Relaxed surfaces of NbGa7O12 (P-1)

Miller indices refer to the conventional cell with roughly a = 6.3 Å, b = 12.2 Å, c = 5.8 Å, alpha = 90.0°, beta = 103.4°, gamma = 76.0°. A slab's termination, or an adsorbate's site, needn't be the most stable one. Unless it was free, the lattice is the bulk crystal's, which may come from another functional.

A (110) slab (28 Ga, 4 Nb and 48 O atoms), relaxed in r2SCAN:
80
Lattice="5.8246 0 0 -1.5248 12.2057 0 0 0 28.4451" pbc="T T F"
Ga -0.892 10.246 7.197
O 0.417 8.901 7.986
O 3.642 8.892 7.974
Ga 0.704 1.031 8.252
Ga 2.035 9.463 8.629
O 1.977 11.302 8.885
O -0.949 11.366 8.895
Ga -0.874 7.9 8.959
O 0.423 6.469 9.528
O 3.7 6.464 9.509
O 2.039 1.335 9.975
O 4.905 1.435 10.124
Ga 2.066 6.956 10.238
Nb 3.333 0.179 10.346
O 2.064 8.785 10.417
Ga 4.981 5.436 10.465
O -0.889 8.865 10.615
Ga -0.922 10.713 10.567
O 0.551 3.93 10.978
O 3.799 3.951 10.983
O 0.71 11.094 11.459
Nb 5.148 2.544 11.584
O 3.358 11.147 11.566
Ga 2.181 4.355 11.791
O 2.12 6.17 11.938
Ga 1.984 9.714 12.088
O 4.986 6.258 12.151
Ga -0.832 8.102 12.264
O 3.669 1.197 12.423
O 0.482 1.258 12.603
O 0.789 8.487 13.009
O 3.367 8.512 13.062
Ga 2.129 1.675 13.341
Ga 3.543 12.065 13.304
O 2.145 3.508 13.43
O 4.972 3.534 13.489
Ga 2.003 7.1 13.628
Ga 5.007 5.378 13.754
O 2.174 10.731 13.879
O -1.053 10.756 13.987
O 0.809 5.794 14.458
O 3.407 5.819 14.566
Ga 0.573 11.172 14.692
Ga 3.577 9.45 14.817
O 2.133 0.81 14.956
O 4.96 0.836 15.015
Ga 4.976 2.669 15.105
Ga 2.037 4.484 15.141
O 2.213 8.038 15.383
O 4.791 8.062 15.436
O 0.799 3.086 15.842
O 3.436 3.146 16.022
Ga 0.588 8.447 16.181
O 0.594 10.292 16.295
Ga 3.596 6.836 16.358
O 3.46 10.379 16.507
Ga 3.399 12.194 16.654
Nb 1.957 1.8 16.861
O 2.222 5.403 16.879
O 4.871 5.456 16.986
O 0.729 0.414 17.467
O 3.306 0.393 17.462
O 0.645 7.685 17.83
Ga 0.678 5.837 17.878
O 3.517 7.765 18.028
Ga 0.599 11.114 17.981
Nb 3.772 4.165 18.099
Ga 3.514 9.594 18.207
O 2.2 2.909 18.321
O 5.066 3.009 18.47
O -0.667 10.081 18.917
O 1.88 10.085 18.936
Ga 0.63 8.65 19.486
O 0.705 5.184 19.55
O 3.604 5.247 19.56
Ga 3.545 7.086 19.816
Ga 0.577 3.313 20.193
O -0.661 7.649 20.459
O 1.938 7.658 20.471
Ga 0.648 6.303 21.248

A (110) slab with CO added as an adsorbate (1 C, 28 Ga, 4 Nb and 49 O atoms), relaxed in r2SCAN with the first 60 atoms held:
82
Lattice="5.8246 0 0 -1.5248 12.2057 0 0 0 28.4451" pbc="T T F"
Ga -0.892 10.246 5.947
O 0.417 8.901 6.736
O 3.642 8.892 6.724
Ga 0.704 1.031 7.002
Ga 2.035 9.463 7.379
O 1.977 11.302 7.635
O -0.949 11.366 7.645
Ga -0.874 7.9 7.709
O 0.423 6.469 8.278
O 3.7 6.464 8.259
O 2.039 1.335 8.725
O 4.905 1.435 8.874
Ga 2.066 6.956 8.988
Nb 3.333 0.179 9.096
Ga 4.981 5.436 9.215
O 2.064 8.785 9.167
Ga -0.922 10.713 9.317
O -0.889 8.865 9.365
O 0.551 3.93 9.728
O 3.799 3.951 9.733
O 0.71 11.094 10.209
Nb 5.148 2.544 10.334
O 3.358 11.147 10.316
Ga 2.181 4.355 10.541
O 2.12 6.17 10.688
Ga 1.984 9.714 10.838
O 4.986 6.258 10.901
Ga -0.832 8.102 11.014
O 3.669 1.197 11.173
O 0.482 1.258 11.353
O 0.789 8.487 11.759
O 3.367 8.512 11.812
Ga 2.129 1.675 12.091
Ga 3.543 12.065 12.054
O 2.145 3.508 12.18
O 4.972 3.534 12.239
Ga 2.003 7.1 12.378
Ga 5.007 5.378 12.504
O 2.174 10.731 12.629
O -1.053 10.756 12.737
O 0.809 5.794 13.208
O 3.407 5.819 13.316
Ga 0.573 11.172 13.442
Ga 3.577 9.45 13.567
O 2.133 0.81 13.706
O 4.96 0.836 13.765
Ga 4.976 2.669 13.855
Ga 2.037 4.484 13.891
O 2.213 8.038 14.133
O 4.791 8.062 14.186
O 0.799 3.086 14.592
O 3.436 3.146 14.772
Ga 0.588 8.447 14.931
O 0.594 10.292 15.045
Ga 3.596 6.836 15.108
O 3.46 10.379 15.257
Ga 3.399 12.194 15.404
Nb 1.957 1.8 15.611
O 2.222 5.403 15.629
O 4.871 5.456 15.736
O 0.721 0.426 16.209
O 3.31 0.406 16.189
Ga 0.678 5.826 16.628
O 0.643 7.668 16.572
Nb 3.772 4.167 16.846
O 3.511 7.745 16.78
Ga 0.592 11.141 16.776
Ga 3.51 9.573 16.942
O 2.2 2.909 17.074
O 5.063 3.003 17.216
O -0.675 10.045 17.657
O 1.882 10.057 17.678
Ga 0.626 8.621 18.224
O 0.702 5.169 18.298
O 3.602 5.237 18.313
Ga 3.542 7.076 18.573
Ga 0.575 3.307 18.916
C 2.212 0.068 18.992
O -0.664 7.635 19.21
O 1.933 7.646 19.221
Ga 0.646 6.287 20.024
O 2.454 0.114 20.088

A (110) slab with CO added as an adsorbate (1 C, 28 Ga, 4 Nb and 49 O atoms), relaxed in r2SCAN with the first 60 atoms held:
82
Lattice="5.8246 0 0 -1.5248 12.2057 0 0 0 28.4451" pbc="T T F"
Ga -0.892 10.246 5.947
O 0.417 8.901 6.736
O 3.642 8.892 6.724
Ga 0.704 1.031 7.002
Ga 2.035 9.463 7.379
O 1.977 11.302 7.635
O -0.949 11.366 7.645
Ga -0.874 7.9 7.709
O 0.423 6.469 8.278
O 3.7 6.464 8.259
O 2.039 1.335 8.725
O 4.905 1.435 8.874
Ga 2.066 6.956 8.988
Nb 3.333 0.179 9.096
Ga 4.981 5.436 9.215
O 2.064 8.785 9.167
Ga -0.922 10.713 9.317
O -0.889 8.865 9.365
O 0.551 3.93 9.728
O 3.799 3.951 9.733
O 0.71 11.094 10.209
Nb 5.148 2.544 10.334
O 3.358 11.147 10.316
Ga 2.181 4.355 10.541
O 2.12 6.17 10.688
Ga 1.984 9.714 10.838
O 4.986 6.258 10.901
Ga -0.832 8.102 11.014
O 3.669 1.197 11.173
O 0.482 1.258 11.353
O 0.789 8.487 11.759
O 3.367 8.512 11.812
Ga 2.129 1.675 12.091
Ga 3.543 12.065 12.054
O 2.145 3.508 12.18
O 4.972 3.534 12.239
Ga 2.003 7.1 12.378
Ga 5.007 5.378 12.504
O 2.174 10.731 12.629
O -1.053 10.756 12.737
O 0.809 5.794 13.208
O 3.407 5.819 13.316
Ga 0.573 11.172 13.442
Ga 3.577 9.45 13.567
O 2.133 0.81 13.706
O 4.96 0.836 13.765
Ga 4.976 2.669 13.855
Ga 2.037 4.484 13.891
O 2.213 8.038 14.133
O 4.791 8.062 14.186
O 0.799 3.086 14.592
O 3.436 3.146 14.772
Ga 0.588 8.447 14.931
O 0.594 10.292 15.045
Ga 3.596 6.836 15.108
O 3.46 10.379 15.257
Ga 3.399 12.194 15.404
Nb 1.957 1.8 15.611
O 2.222 5.403 15.629
O 4.871 5.456 15.736
O 0.731 0.388 16.238
O 3.306 0.385 16.223
Ga 0.673 5.831 16.597
O 0.637 7.679 16.585
Ga 0.574 11.129 16.729
Nb 3.751 4.143 16.838
O 3.502 7.771 16.779
Ga 3.494 9.605 16.952
O 2.189 2.923 17.09
O 5.065 3.015 17.269
O -0.683 10.061 17.679
O 1.86 10.08 17.692
Ga 0.609 8.663 18.221
O 0.73 5.182 18.275
O 3.586 5.252 18.288
Ga 3.519 7.08 18.538
Ga 0.55 3.288 18.885
O -0.676 7.609 19.21
O 1.915 7.647 19.23
Ga 0.618 6.292 19.862
C -0.253 4.445 20.825
O -0.453 4.147 21.922

A (110) slab with H2O added as an adsorbate (28 Ga, 2 H, 4 Nb and 49 O atoms), relaxed in r2SCAN with the first 60 atoms held:
83
Lattice="5.8246 0 0 -1.5248 12.2057 0 0 0 28.4451" pbc="T T F"
Ga -0.892 10.246 5.947
O 0.417 8.901 6.736
O 3.642 8.892 6.724
Ga 0.704 1.031 7.002
Ga 2.035 9.463 7.379
O 1.977 11.302 7.635
O -0.949 11.366 7.645
Ga -0.874 7.9 7.709
O 0.423 6.469 8.278
O 3.7 6.464 8.259
O 2.039 1.335 8.725
O 4.905 1.435 8.874
Ga 2.066 6.956 8.988
Nb 3.333 0.179 9.096
Ga 4.981 5.436 9.215
O 2.064 8.785 9.167
Ga -0.922 10.713 9.317
O -0.889 8.865 9.365
O 0.551 3.93 9.728
O 3.799 3.951 9.733
O 0.71 11.094 10.209
Nb 5.148 2.544 10.334
O 3.358 11.147 10.316
Ga 2.181 4.355 10.541
O 2.12 6.17 10.688
Ga 1.984 9.714 10.838
O 4.986 6.258 10.901
Ga -0.832 8.102 11.014
O 3.669 1.197 11.173
O 0.482 1.258 11.353
O 0.789 8.487 11.759
O 3.367 8.512 11.812
Ga 2.129 1.675 12.091
Ga 3.543 12.065 12.054
O 2.145 3.508 12.18
O 4.972 3.534 12.239
Ga 2.003 7.1 12.378
Ga 5.007 5.378 12.504
O 2.174 10.731 12.629
O -1.053 10.756 12.737
O 0.809 5.794 13.208
O 3.407 5.819 13.316
Ga 0.573 11.172 13.442
Ga 3.577 9.45 13.567
O 2.133 0.81 13.706
O 4.96 0.836 13.765
Ga 4.976 2.669 13.855
Ga 2.037 4.484 13.891
O 2.213 8.038 14.133
O 4.791 8.062 14.186
O 0.799 3.086 14.592
O 3.436 3.146 14.772
Ga 0.588 8.447 14.931
O 0.594 10.292 15.045
Ga 3.596 6.836 15.108
O 3.46 10.379 15.257
Ga 3.399 12.194 15.404
Nb 1.957 1.8 15.611
O 2.222 5.403 15.629
O 4.871 5.456 15.736
O 3.311 0.418 16.183
O 0.699 0.478 16.193
Ga 0.68 5.819 16.632
O 0.645 7.655 16.567
Nb 3.778 4.171 16.844
O 3.52 7.729 16.781
Ga 0.63 11.153 16.841
Ga 3.525 9.555 16.933
O 2.207 2.901 17.083
O 5.07 3.005 17.217
O -0.669 10.027 17.658
O 1.9 10.018 17.668
Ga 0.642 8.597 18.221
O 0.704 5.149 18.297
O 3.603 5.229 18.314
Ga 3.552 7.073 18.58
O 2.006 0.048 18.666
H 1.776 0.996 18.734
Ga 0.61 3.304 18.869
H -0.218 11.791 19.147
O -0.654 7.626 19.214
O 1.941 7.625 19.227
Ga 0.651 6.276 20.071
